Relaxed point defects in K2Sn2O3 (R-3m)

Each is one defect in a periodic cell, named by the atoms that it adds and removes. Nearby atoms may have rearranged, and its site needn't be the most stable one. Unless it was free, the lattice is the bulk crystal's, which may come from another functional.

One Sn vacancy (K16O24Sn15, charge -2), loosely relaxed in r2SCAN+rVV10:
55
Lattice="-5.9756 3.45 9.3907 -5.9756 -3.45 -9.3907 0 -6.9001 9.3907" pbc="T T T"
K -5.973 -3.453 -9.298
K -5.981 -6.531 -4.743
K -8.642 -1.91 -4.748
K -3.317 -1.907 -4.737
K -5.97 -3.456 -2.765
Sn -5.963 -6.907 -1.077
Sn -8.954 -1.731 -1.095
Sn -2.981 -1.739 -1.072
O -7.461 -7.78 0.006
O -4.507 -7.791 0.047
K -8.942 -5.171 -0.005
O -5.975 -5.195 0.019
K -3.003 -5.167 0.001
O -10.463 -2.568 0.005
O -7.479 -2.585 0.003
O -4.458 -2.584 0.04
O -1.478 -2.551 0.044
O -8.986 -0.006 0.009
K -5.968 -0.026 -0.004
O -2.964 -0.001 0.007
Sn -5.984 -3.451 1.069
K -5.973 -7.005 2.471
K -9.042 -1.678 2.453
K -2.899 -1.677 2.47
Sn -8.999 -5.195 3.592
Sn -2.958 -5.189 3.597
Sn -5.976 0.041 3.593
O -7.468 -5.974 4.633
O -7.412 -0.894 4.649
O -4.539 -0.893 4.644
O -10.462 -6.044 4.724
O -4.481 -5.978 4.652
O -1.489 -6.036 4.715
O -8.908 -3.486 4.654
O -3.053 -3.484 4.667
K -5.981 -3.445 4.65
O -5.979 1.732 4.728
O -5.977 -8.458 4.834
O -1.637 -0.952 4.821
O -10.323 -0.945 4.781
Sn -5.987 -6.776 5.817
Sn -8.881 -1.771 5.799
Sn -3.097 -1.772 5.817
K -8.969 -5.174 6.989
K -2.99 -5.177 6.991
K -5.985 0 6.989
Sn -5.979 -3.447 8.269
O -7.477 -4.3 9.374
O -4.484 -4.313 9.365
O -5.99 -1.728 9.382
Sn -8.941 -5.172 10.475
Sn -3.01 -5.164 10.466
Sn -5.966 -0.02 10.476
K -5.978 -3.446 11.777
Sn -5.984 -3.444 15.186

One interstitial O atom (K16O25Sn16, charge -2), loosely relaxed in r2SCAN+rVV10:
57
Lattice="-5.9756 3.45 9.3907 -5.9756 -3.45 -9.3907 0 -6.9001 9.3907" pbc="T T T"
Sn -5.965 -3.522 -5.743
K -3.042 -1.884 -4.567
O -6.037 -1.818 -4.59
K -8.913 -1.723 -4.62
K -5.814 -3.522 -2.316
O -2.987 -3.451 -2.313
Sn -3.007 -1.702 -1.124
Sn -5.956 -6.897 -1.024
Sn -8.922 -1.699 -1.031
K -2.931 -5.02 -0.068
O -7.525 -2.863 -0.107
O -10.492 -2.453 0.038
K -0.161 -0.014 0.025
O -7.531 -7.603 0.067
O -5.693 -5.242 0.149
O -1.533 -2.516 0.106
O -4.554 -2.432 0.057
O -8.643 -0.062 0.159
O -2.933 0.108 0.318
Sn -5.975 -3.445 1.099
K -3.035 -1.674 2.342
K -5.931 -6.969 2.394
K -8.921 -1.778 2.423
Sn -8.943 -5.314 3.509
Sn -2.991 -5.18 3.667
Sn -5.975 -0.015 3.658
O -9.008 -3.56 4.444
O -3.326 -3.407 4.624
O -10.416 -0.942 4.647
O -4.403 -6.201 4.729
O -7.396 -6.057 4.662
K -6.127 -3.503 4.704
K -11.785 -3.444 4.728
O -7.398 -1.013 4.709
O -1.457 -1.028 4.705
O -1.406 -5.74 4.824
O -4.426 -0.598 4.869
Sn -5.967 -6.942 5.815
Sn -3.026 -1.761 5.794
Sn -8.944 -1.75 5.889
K -8.954 -5.145 6.969
K -6.134 0.066 7.075
K -3.005 -5.214 7.176
Sn -5.992 -3.413 8.326
O -10.547 -4.618 9.317
O -7.545 -4.181 9.408
O -5.932 -1.652 9.369
K -3.048 -1.732 9.381
K -5.836 -6.849 9.452
O -4.559 -4.305 9.471
Sn -8.967 -5.174 10.482
Sn -5.991 0.065 10.501
Sn -3.013 -5.035 10.637
K -6.026 -3.395 11.756
O -6.248 -5.113 13.997
O -4.421 -2.742 14.089
Sn -5.997 -3.454 15.172

One interstitial O atom (K16O25Sn16, charge -1, atomic moments summing to 0.7 μB), loosely relaxed in r2SCAN+rVV10:
57
Lattice="-5.9756 3.45 9.3907 -5.9756 -3.45 -9.3907 0 -6.9001 9.3907" pbc="T T T"
Sn -5.978 -3.5 -5.751
O -6.043 -1.802 -4.597
K -3.043 -1.848 -4.589
K -8.903 -1.712 -4.621
K -5.838 -3.516 -2.316
O -2.992 -3.448 -2.314
Sn -5.957 -6.882 -1.013
Sn -8.931 -1.703 -1.039
Sn -3.014 -1.727 -1.037
O -7.534 -2.878 -0.122
O -10.507 -2.452 0.03
K -0.102 -0.031 0.011
O -7.538 -7.609 0.058
O -4.562 -2.412 0.119
O -5.678 -5.245 0.185
O -1.544 -2.526 0.154
O -8.661 -0.069 0.17
Sn -6.007 -3.451 1.117
K -5.935 -6.957 2.404
K -8.932 -1.786 2.391
K -3.024 -1.676 2.371
Sn -8.943 -5.254 3.591
Sn -5.944 -0.005 3.645
Sn -2.977 -5.178 3.663
O -9.046 -3.531 4.637
O -3.306 -3.394 4.611
O -7.39 -1.037 4.649
O -10.404 -0.934 4.603
O -4.386 -6.195 4.742
O -7.386 -6.023 4.682
K -6.065 -3.497 4.714
K -11.845 -3.431 4.749
O -1.442 -1.026 4.712
O -1.401 -5.732 4.843
O -4.414 -0.576 4.881
Sn -5.956 -6.934 5.818
Sn -8.937 -1.731 5.803
Sn -3.016 -1.75 5.8
K -8.959 -5.165 7.018
K -2.997 -5.189 7.127
K -6.117 0.055 7.075
Sn -6.001 -3.425 8.326
O -10.551 -4.625 9.294
K -8.909 -1.61 9.348
K -5.898 -6.857 9.432
O -7.565 -4.18 9.4
O -5.921 -1.667 9.367
K -3.055 -1.74 9.384
O -2.895 -6.825 9.508
O -4.564 -4.339 9.453
Sn -8.983 -5.174 10.488
Sn -5.971 0.038 10.509
Sn -3.012 -5.103 10.556
K -6.023 -3.398 11.744
O -6.268 -5.105 13.958
O -4.411 -2.738 14.107
Sn -5.999 -3.472 15.162

One interstitial K atom (K17O24Sn16, charge +1), loosely relaxed in r2SCAN+rVV10:
57
Lattice="-5.9756 3.45 9.3907 -5.9756 -3.45 -9.3907 0 -6.9001 9.3907" pbc="T T T"
Sn -5.662 -3.649 -5.684
O -4.31 -3.94 -4.234
K -6.078 -3.469 -2.298
Sn -5.921 -6.9 -1.217
Sn -8.989 -1.692 -1.018
Sn -2.957 -1.623 -0.994
O -6.066 -5.203 -0.063
K -3.089 -5.187 -0.071
K -8.907 -5.065 -0.117
O -4.526 -2.603 -0.1
K -6.046 -0.052 -0.075
K -5.972 -10.327 0.027
O -10.524 -2.491 0.038
O -4.63 -7.84 0.071
O -7.526 -2.603 0.063
O -2.888 -0.063 0.4
Sn -5.992 -3.487 1.044
K -6.114 -6.932 2.217
K -3.051 -2.373 2.223
K -8.856 -1.704 2.327
K -2.542 0.3 2.994
Sn -3.03 -5.382 3.482
Sn -8.943 -5.127 3.595
Sn -5.922 -0.005 3.617
O -6.459 -8.737 4.353
O -4.486 -6.383 4.488
O -9.148 -3.326 4.541
O -4.286 -0.893 4.491
O -3.137 -3.656 4.63
K -5.954 -3.517 4.642
O -1.26 -1.263 4.595
O -10.464 -6.001 4.675
O -7.336 -0.956 4.717
O -7.479 -5.909 4.825
K -8.768 1.682 4.757
O -5.849 1.667 4.817
K -9.11 -8.246 5.039
Sn -6.017 -7.126 5.609
Sn -2.917 -1.89 5.667
Sn -8.847 -1.777 5.845
K -3.023 -5.346 6.763
K -8.984 -5.127 7.068
K -5.896 -0.03 7.051
Sn -6.129 -3.366 8.169
O -4.672 -4.694 8.695
O -1.63 -4.325 8.902
O -7.531 0.632 9.309
O -8.895 -6.841 9.39
O -7.562 -4.152 9.41
O -5.645 -1.821 9.427
Sn -3.2 -4.905 10.043
Sn -8.998 -5.123 10.499
Sn -5.969 -0.071 10.455
K -5.968 -3.462 11.702
O -7.466 -2.72 13.937
K -5.968 -0.181 14.008
Sn -5.999 -3.419 15.158

One interstitial Sn atom (K16O24Sn17, charge +4), loosely relaxed in r2SCAN+rVV10:
57
Lattice="-5.9756 3.45 9.3907 -5.9756 -3.45 -9.3907 0 -6.9001 9.3907" pbc="T T T"
Sn -5.938 -3.411 -5.768
O -7.458 -4.292 -4.682
K -8.958 -1.731 -4.636
O -5.816 -1.741 -4.615
K -5.944 -3.523 -2.427
Sn -9.063 -1.651 -1.09
Sn -5.88 -6.743 -1.002
Sn -3.066 -1.626 -0.84
O -7.555 -2.83 -0.348
K -5.941 -10.28 0.027
O -7.457 -7.389 0.07
O -5.433 -5.024 0.123
O -8.88 -0.118 0.234
O -1.843 -2.687 0.556
O -4.504 -2.31 0.664
Sn -6.344 -3.466 1.113
Sn -3.321 -3.709 1.64
K -9.087 -1.811 2.349
K -5.923 -6.914 2.406
K -2.952 -0.816 2.471
Sn -8.966 -5.301 3.54
Sn -6.047 0.009 3.613
O -3.133 -3.373 3.718
Sn -2.969 -5.621 3.778
O -7.438 -6.12 4.628
O -8.98 -3.56 4.59
O -10.457 -0.95 4.586
K -11.858 -3.457 4.667
K -6.074 -3.525 4.669
O -7.467 -0.962 4.651
O -4.476 -0.74 4.732
K -8.995 1.491 4.891
O -4.481 -5.907 5.02
O -1.402 -5.719 4.971
Sn -3.017 -1.951 5.42
Sn -8.986 -1.842 5.655
Sn -6.054 -6.94 5.85
K -8.978 -5.248 6.96
K -6.034 -0.056 6.959
K -2.912 -5.104 7.179
Sn -5.976 -3.553 8.28
K -8.794 -2.262 8.869
K -3.153 -1.702 9.129
O -6.129 -1.708 9.201
O -10.442 -4.446 9.305
O -4.665 0.898 9.264
O -2.796 -6.721 9.385
O -4.436 -4.191 9.397
K -6.021 -6.85 9.463
O -7.397 -4.447 9.469
Sn -8.967 -5.197 10.506
Sn -2.917 -4.916 10.487
Sn -5.905 -0.147 10.476
K -5.938 -3.507 11.734
O -6.239 -5.144 14.046
O -4.464 -2.714 14.053
Sn -5.935 -3.5 15.192

One interstitial Sn atom (K16O24Sn17, charge +2), loosely relaxed in r2SCAN+rVV10:
57
Lattice="-5.9756 3.45 9.3907 -5.9756 -3.45 -9.3907 0 -6.9001 9.3907" pbc="T T T"
Sn -5.898 -3.437 -5.753
O -7.422 -4.252 -4.604
K -8.826 -1.706 -4.644
K -5.971 -3.466 -2.409
Sn -9.234 -1.681 -1.156
Sn -5.937 -6.826 -1.108
Sn -3.09 -1.734 -0.785
O -7.73 -2.837 -0.376
O -5.747 -5.04 -0.088
K -5.976 -10.207 0.035
O -7.48 -7.511 0.028
O -8.931 -0.11 0.095
O -4.658 -2.251 0.55
O -2.023 -2.869 0.698
Sn -6.453 -3.483 1.024
Sn -3.633 -3.746 1.828
K -5.813 -6.844 2.341
K -9.106 -1.743 2.332
K -2.86 -0.888 2.5
Sn -8.902 -5.289 3.513
Sn -5.969 0.048 3.596
Sn -2.618 -5.58 3.829
O -2.979 -3.328 3.858
O -7.333 -6.047 4.596
O -8.967 -3.543 4.568
K -5.994 -3.52 4.61
O -7.423 -0.957 4.586
O -5.788 -8.614 4.714
K -11.802 -3.454 4.697
O -10.411 -0.913 4.677
O -4.422 -0.701 4.754
K -8.964 1.528 4.85
O -4.325 -5.936 4.857
O -1.306 -5.658 5.343
Sn -2.98 -1.927 5.514
Sn -8.899 -1.839 5.67
Sn -5.901 -6.88 5.783
K -6.026 -0.052 6.946
K -8.922 -5.248 6.975
K -3.029 -5.159 7.213
Sn -5.994 -3.54 8.244
K -8.851 -2.182 8.971
K -3.161 -1.764 9.148
O -6.103 -1.707 9.191
O -10.457 -4.376 9.341
O -4.863 1.003 9.309
K -6.096 -6.861 9.407
O -2.789 -6.804 9.408
O -7.45 -4.433 9.375
O -4.482 -4.256 9.396
Sn -8.983 -5.231 10.491
Sn -2.944 -4.985 10.484
Sn -6.005 -0.163 10.526
K -5.888 -3.568 11.693
O -6.259 -5.111 14.048
O -4.389 -2.748 14.008
Sn -5.801 -3.526 15.267

One interstitial Sn atom (K16O24Sn17, charge +3, atomic moments summing to 0.8 μB), loosely relaxed in r2SCAN+rVV10:
57
Lattice="-5.9756 3.45 9.3907 -5.9756 -3.45 -9.3907 0 -6.9001 9.3907" pbc="T T T"
Sn -5.934 -3.414 -5.779
O -7.442 -4.281 -4.652
K -8.915 -1.717 -4.637
O -5.799 -1.729 -4.644
K -5.94 -3.516 -2.426
Sn -5.931 -6.838 -1.077
Sn -9.081 -1.685 -1.122
Sn -3.046 -1.638 -0.824
O -7.564 -2.811 -0.314
K -5.965 -10.306 0.049
O -5.584 -5.078 -0.034
O -7.482 -7.434 0.067
O -8.896 -0.129 0.166
O -1.814 -2.617 0.626
O -4.507 -2.315 0.618
Sn -6.308 -3.527 1.074
Sn -3.305 -3.697 1.674
K -9.051 -1.805 2.321
K -5.885 -6.896 2.367
K -2.947 -0.805 2.487
Sn -8.954 -5.295 3.533
Sn -6.017 0.034 3.608
O -3.064 -3.35 3.75
Sn -2.864 -5.626 3.83
O -7.408 -6.1 4.61
O -8.978 -3.551 4.586
K -6.044 -3.52 4.645
O -7.448 -0.968 4.612
O -10.431 -0.934 4.568
K -11.849 -3.448 4.679
O -4.458 -0.711 4.749
K -8.992 1.496 4.874
O -4.451 -5.884 4.999
O -1.378 -5.691 5.143
Sn -3.006 -1.936 5.454
Sn -8.963 -1.828 5.651
Sn -6.018 -6.925 5.836
K -8.962 -5.26 6.969
K -6.044 -0.056 6.964
K -2.98 -5.093 7.206
Sn -6.01 -3.535 8.275
K -8.883 -2.273 8.885
K -3.14 -1.704 9.138
O -6.182 -1.697 9.207
O -10.472 -4.467 9.314
O -4.677 0.892 9.283
O -2.853 -6.717 9.387
O -7.432 -4.452 9.441
O -4.468 -4.16 9.41
K -6.041 -6.867 9.454
Sn -8.988 -5.236 10.504
Sn -2.955 -4.916 10.497
Sn -5.915 -0.151 10.496
K -5.957 -3.522 11.733
O -4.442 -2.729 14.05
O -6.259 -5.128 14.058
Sn -5.888 -3.508 15.241

One interstitial Sn atom (K16O24Sn17, charge +1, atomic moments summing to 0.6 μB), loosely relaxed in r2SCAN+rVV10:
57
Lattice="-5.9756 3.45 9.3907 -5.9756 -3.45 -9.3907 0 -6.9001 9.3907" pbc="T T T"
Sn -5.74 -3.439 -5.71
O -7.277 -4.238 -4.554
K -5.867 -3.467 -2.41
Sn -5.968 -6.913 -1.154
Sn -9.292 -1.66 -1.162
Sn -3.044 -1.793 -0.834
O -7.854 -2.952 -0.558
O -5.886 -5.193 -0.068
O -4.856 -2.418 -0.124
O -8.866 -0.152 0.145
Sn -6.461 -3.45 0.824
O -2.123 -2.803 0.807
Sn -3.843 -3.266 2.151
K -5.856 -6.819 2.298
K -9.033 -1.787 2.376
K -2.583 -0.697 2.561
Sn -8.928 -5.257 3.552
Sn -5.856 -0.055 3.608
Sn -2.68 -5.504 3.68
O -2.702 -3.369 4.096
O -7.366 -6.086 4.586
K -6.023 -3.542 4.619
O -5.708 -8.581 4.683
K -11.813 -3.517 4.708
O -8.955 -3.544 4.673
O -7.298 -1.037 4.672
O -10.254 -0.851 4.748
K -8.802 -8.59 4.757
O -4.374 -5.873 4.752
O -4.28 -0.697 4.779
K -8.833 1.603 4.837
O -1.378 -5.892 5.168
Sn -2.845 -1.884 5.616
Sn -5.873 -6.854 5.746
Sn -8.816 -1.839 5.782
K -8.937 -5.255 7.006
K -5.966 -0.062 6.965
K -3.028 -5.181 7.109
Sn -6.113 -3.461 8.239
K -3.207 -1.797 9.211
O -10.491 -4.45 9.324
O -4.548 -4.223 9.293
O -1.545 -4.217 9.321
K -9.011 -2.006 9.282
O -6.174 -1.668 9.251
O -4.924 1.038 9.336
K -6.04 -6.846 9.388
O -3.005 -6.835 9.419
K -0.098 -6.779 9.419
O -7.507 -4.387 9.4
Sn -3.056 -4.991 10.405
Sn -9.009 -5.254 10.499
Sn -6.086 -0.108 10.568
K -5.916 -3.564 11.721
O -6.102 -5.191 14.035
O -4.403 -2.73 14.039
Sn -5.817 -3.57 15.261

O in place of one K atom (K15O25Sn16, charge +1), loosely relaxed in r2SCAN+rVV10:
56
Lattice="-5.9756 3.45 9.3907 -5.9756 -3.45 -9.3907 0 -6.9001 9.3907" pbc="T T T"
Sn -6.038 -3.752 -5.682
O -7.462 -4.254 -4.44
K -5.921 -3.513 -2.283
Sn -6.018 -6.906 -1.168
Sn -8.955 -1.613 -1.159
Sn -3.095 -1.61 -1.202
O -7.35 -2.426 -0.216
O -4.431 -7.564 -0.086
O -6.03 -5.107 -0.124
K -8.892 -5.121 0.047
K -3.098 -5.103 0
O -4.397 -2.621 0.003
O -10.195 -2.643 0.159
Sn -6.013 -3.378 0.987
K -5.993 -6.747 2.109
K -8.825 -1.683 2.302
K -3.102 -1.732 2.289
O -0.297 -1.859 2.444
Sn -3.025 -5.24 3.602
Sn -5.985 -0.046 3.572
Sn -8.953 -5.279 3.651
O -6.15 -8.695 3.829
O -10.291 -0.696 4.534
O -9.016 -3.471 4.622
O -4.423 -0.863 4.589
K -3.09 1.673 4.635
O -4.539 -6.113 4.689
O -1.529 -6.08 4.705
K -6.012 -3.56 4.739
O -3.016 -3.487 4.677
O -7.385 -0.987 4.732
O -6.003 1.667 4.712
O -7.49 -6.067 4.866
Sn -5.995 -7.273 5.481
Sn -8.966 -1.77 5.731
Sn -3.086 -1.795 5.805
K -5.953 0.047 6.865
K -3.022 -5.152 7.045
K -9.012 -5.121 7.047
Sn -6.037 -3.025 8.684
O -7.493 0.788 9.018
O -8.793 -6.782 9.26
O -3.197 -6.833 9.314
K -6.01 -6.714 9.279
O -1.586 -4.165 9.338
O -4.519 -4.152 9.397
O -7.48 -4.149 9.532
Sn -6.006 0.45 10.214
O -6.001 -1.525 10.272
Sn -9.065 -5.13 10.427
Sn -2.997 -5.126 10.42
K -5.988 -3.588 11.91
K -8.87 -5.201 13.998
K -6.02 -0.219 13.991
O -4.512 -2.626 14.128
Sn -6.018 -3.492 15.24

O in place of one K atom (K15O25Sn16, charge -1), loosely relaxed in r2SCAN+rVV10:
56
Lattice="-5.9756 3.45 9.3907 -5.9756 -3.45 -9.3907 0 -6.9001 9.3907" pbc="T T T"
Sn -5.843 -3.401 -5.902
Sn -5.969 -6.798 -1.115
Sn -8.858 -1.778 -1.062
Sn -3.007 -1.717 -1.136
O -7.334 -7.885 -0.009
K -3.041 -5.175 -0.035
O -10.361 -2.673 0.031
O -1.376 -2.337 -0.027
K -5.952 0.001 0.025
K -8.898 -5.127 0.067
O -4.328 -2.661 0.083
O -6.073 -5.208 0.151
O -7.396 -2.352 0.218
Sn -5.918 -3.429 1.101
K -2.934 -1.633 2.146
K -5.922 -6.872 2.299
K -8.892 -1.734 2.363
Sn -2.962 -5.186 3.561
Sn -8.891 -5.18 3.661
Sn -5.83 0 3.75
O -3.333 -3.306 4.337
O -1.489 -0.86 4.357
O -5.95 -8.549 4.496
O -10.31 -0.825 4.525
K -8.798 -8.571 4.73
O -10.337 -6.168 4.719
O -1.342 -5.668 4.714
K -6.026 -3.501 4.744
O -7.333 -0.945 4.735
K -8.971 1.697 4.675
O -4.339 -6.068 4.776
O -7.367 -5.958 4.773
O -8.989 -3.456 4.767
K -11.827 -3.334 4.761
O -4.382 -0.518 5.199
Sn -2.853 -1.743 5.466
Sn -5.888 -6.966 5.781
Sn -8.958 -1.667 5.788
K -8.948 -5.141 7.069
K -2.939 -5.038 7.059
O -2.204 -2.444 7.119
K -6.037 0.092 7.154
Sn -5.916 -3.412 8.358
O -9.056 -6.856 9.238
K -11.879 -6.828 9.29
O -3.164 -6.825 9.252
O -7.334 -4.422 9.415
O -10.339 -4.176 9.439
O -6.167 -1.66 9.385
O -4.396 -4.084 9.537
Sn -8.927 -5.203 10.448
Sn -2.926 -5.166 10.445
Sn -5.986 0.069 10.473
K -5.951 -3.391 11.733
O -6.204 -5.079 13.978
Sn -5.987 -3.392 15.139

O in place of one K atom (K15O25Sn16, charge -3), relaxed in r2SCAN+rVV10:
56
Lattice="-5.9756 3.45 9.3907 -5.9756 -3.45 -9.3907 0 -6.9001 9.3907" pbc="T T T"
Sn -6.003 -3.448 -5.957
K -5.958 -6.811 -4.77
O -7.594 -4.051 -4.71
O -4.55 -4.22 -4.644
K -6.008 -3.372 -2.453
Sn -5.98 -6.907 -1.113
Sn -9.078 -1.725 -1.084
Sn -2.915 -1.728 -1.1
O -7.51 -2.673 -0.17
O -4.553 -2.504 -0.134
O -7.545 -7.592 -0.016
O -5.874 -5.169 -0.047
O -1.624 -2.765 0.044
O -8.836 -0.046 0.049
Sn -6.003 -3.416 0.971
K -9.192 -1.71 2.31
K -2.826 -1.7 2.304
K -5.973 -6.946 2.375
O -0.039 -1.854 2.467
Sn -2.988 -5.151 3.595
Sn -9.012 -5.114 3.582
Sn -5.963 0.022 3.592
O -7.508 -6.008 4.617
K -6.035 -3.427 4.625
O -7.563 -0.736 4.598
K -3.135 -8.607 4.67
K -8.861 -8.538 4.668
O -10.495 -5.936 4.728
O -4.539 -5.833 4.733
O -8.937 -3.393 4.687
O -2.798 -3.425 4.67
O -4.607 -1.036 4.678
O -5.894 -8.488 4.882
Sn -2.981 -1.679 5.729
Sn -9.003 -1.634 5.744
Sn -6.019 -6.755 5.846
K -8.996 -5.179 7.043
K -2.963 -5.157 7.036
K -5.996 0.039 7.073
Sn -5.971 -3.6 8.223
O -6.054 -1.775 8.988
O -3.108 -6.859 9.291
O -10.383 -4.236 9.286
K -5.987 -6.902 9.379
O -7.463 -4.358 9.443
K -8.889 -1.759 9.364
K -3.125 -1.735 9.366
O -4.462 0.683 9.377
O -4.491 -4.272 9.497
Sn -9.032 -5.199 10.456
Sn -2.94 -5.199 10.452
Sn -6.015 -0.045 10.541
K -5.996 -3.419 11.669
O -7.552 -2.727 14.046
O -5.808 -5.165 14.082
Sn -5.997 -3.44 15.173

O in place of one K atom (K15O25Sn16, charge -2, atomic moments summing to 0.7 μB), loosely relaxed in r2SCAN+rVV10:
56
Lattice="-5.9756 3.45 9.3907 -5.9756 -3.45 -9.3907 0 -6.9001 9.3907" pbc="T T T"
Sn -5.977 -3.407 -5.822
K -8.894 -1.772 -4.696
K -3.058 -1.742 -4.683
K -6.024 -6.72 -4.605
Sn -5.96 -6.813 -1.106
Sn -8.866 -1.782 -1.095
Sn -2.997 -1.705 -1.085
K -8.779 -5.135 -0.094
K -3.068 -5.185 -0.008
O -10.343 -2.729 -0.018
O -1.329 -2.268 -0.034
K -5.968 -0.042 -0.022
O -7.302 -7.886 0.051
O -7.397 -2.429 0.141
O -5.965 -5.22 0.174
O -4.292 -2.638 0.182
Sn -5.921 -3.428 1.114
K -5.889 -6.882 2.325
K -8.956 -1.754 2.34
K -3.006 -1.615 2.365
Sn -8.929 -5.155 3.642
Sn -2.98 -5.114 3.628
Sn -6.061 0.059 3.597
O -6.031 -8.518 4.538
O -1.534 -0.868 4.527
O -10.351 -0.786 4.504
O -3.205 -3.345 4.603
O -4.458 -0.631 4.602
O -10.284 -6.248 4.725
O -7.308 -5.824 4.678
K -5.96 -3.342 4.743
O -4.303 -6.132 4.821
O -9.086 -3.451 4.761
O -7.419 -0.934 4.778
Sn -5.953 -6.9 5.773
Sn -9.052 -1.668 5.786
Sn -2.931 -1.664 5.785
K -2.911 -5.019 7.034
O -1.541 -2.662 7.032
K -5.945 0.051 7.006
K -8.95 -5.141 7.068
Sn -5.922 -3.406 8.33
O -3.202 -6.786 9.246
O -9.043 -6.898 9.299
K -11.852 -6.796 9.33
O -6.265 -1.651 9.326
O -7.293 -4.465 9.415
O -10.307 -4.215 9.488
O -4.338 -3.976 9.482
Sn -2.951 -5.137 10.444
Sn -5.985 0.056 10.431
Sn -8.876 -5.224 10.483
K -5.951 -3.375 11.736
O -6.238 -5.085 14.04
O -7.277 -2.273 14.022
Sn -5.981 -3.381 15.137

K in place of one O atom (K17O23Sn16, charge +1, atomic moments summing to 1.2 μB), relaxed in r2SCAN+rVV10:
56
Lattice="-5.9756 3.45 9.3907 -5.9756 -3.45 -9.3907 0 -6.9001 9.3907" pbc="T T T"
Sn -5.913 -3.508 -5.793
O -5.861 -1.8 -4.681
K -5.824 -3.571 -2.431
Sn -8.843 -2.37 -1.481
Sn -3.012 -1.677 -1.11
Sn -5.906 -6.939 -1.021
K -3.004 -4.811 -0.062
O -4.555 -2.543 -0.091
O -5.998 -5.165 0.023
O -1.525 -2.491 0.057
O -7.559 -2.353 0.145
K -9.295 -0.11 0.423
Sn -6.007 -3.391 1.07
K -6.077 -6.905 2.397
K -2.999 -1.701 2.399
K -8.883 -2.07 2.598
Sn -3.007 -5.07 3.545
Sn -5.941 -0.021 3.638
Sn -8.918 -5.244 3.677
O -4.492 -6.042 4.569
O -7.486 -6.201 4.734
K -5.908 -3.466 4.733
K -0.022 -3.475 4.695
O -10.428 -1.02 4.656
O -7.437 -0.944 4.689
O -1.457 -0.904 4.667
K -8.934 1.706 4.696
O -8.856 -3.549 4.832
O -3.046 -3.441 4.774
O -4.447 -0.782 4.809
Sn -5.893 -6.947 5.76
Sn -8.927 -1.761 5.822
Sn -2.943 -1.709 5.838
K -8.962 -5.202 6.994
K -3.026 -5.118 6.988
K -6.065 0.001 6.994
Sn -6.068 -3.477 8.328
O -4.509 0.986 9.193
K -0.335 -6.86 9.325
O -7.51 -4.598 9.337
K -5.877 -6.885 9.378
O -3.079 -6.851 9.354
O -1.528 -4.306 9.353
O -4.523 -4.238 9.417
K -2.986 -1.894 9.437
O -6.144 -1.728 9.403
O -10.503 -4.575 9.501
Sn -5.933 0.06 10.402
Sn -3.037 -5.141 10.464
Sn -8.913 -4.228 10.806
K -5.854 -3.376 11.791
O -7.457 -2.543 13.939
K -2.967 -5.199 14.01
O -6.041 -5.173 14.077
O -4.485 -2.611 14.099
Sn -6.051 -3.424 15.127

K in place of one O atom (K17O23Sn16, charge +3), loosely relaxed in r2SCAN+rVV10:
56
Lattice="-5.9756 3.45 9.3907 -5.9756 -3.45 -9.3907 0 -6.9001 9.3907" pbc="T T T"
Sn -5.93 -3.467 -5.8
O -7.437 -4.321 -4.704
O -5.943 -1.753 -4.699
K -2.976 -1.781 -4.575
K -5.795 -3.525 -2.428
Sn -8.924 -2.592 -1.575
Sn -3 -1.711 -1.09
Sn -5.918 -6.945 -1.009
K -2.995 -4.882 -0.096
O -7.547 -2.458 -0.104
O -5.998 -5.171 0.001
O -4.512 -2.575 -0.01
O -1.509 -2.562 0.026
K -5.771 -0.001 -0.002
K -9.065 -0.038 0.107
Sn -6.046 -3.41 1.034
K -2.998 -1.727 2.347
K -6.161 -6.865 2.43
K -8.941 -2.001 2.526
Sn -5.981 -0.002 3.603
Sn -8.961 -5.219 3.664
Sn -3 -5.191 3.656
O -7.475 -0.914 4.642
O -4.514 -6.048 4.663
O -8.942 -3.486 4.743
K -5.967 -3.468 4.721
O -3.011 -3.447 4.713
O -10.435 -0.928 4.654
O -4.491 -0.827 4.738
O -6.014 1.72 4.694
O -7.497 -6.076 4.767
O -10.443 -6.049 4.776
Sn -2.974 -1.686 5.733
Sn -5.976 -6.94 5.794
Sn -8.951 -1.73 5.783
K -8.966 -5.01 6.939
K -3.006 -5.156 7.045
K -6.149 -0.043 6.965
Sn -6.07 -3.488 8.38
O -4.474 0.989 9.134
O -3.023 -6.891 9.383
K -0.294 -6.882 9.385
O -4.507 -4.306 9.381
O -1.508 -4.321 9.389
O -6.011 -1.723 9.409
K -3 -1.992 9.499
O -10.442 -4.442 9.586
O -7.532 -4.443 9.576
Sn -5.905 0.067 10.391
Sn -3.022 -5.177 10.477
Sn -8.982 -4.266 10.97
K -5.812 -3.392 11.827
K -2.989 -5.154 13.957
O -7.446 -2.577 14.042
K -5.974 -0.012 14.087
Sn -5.997 -3.463 15.184
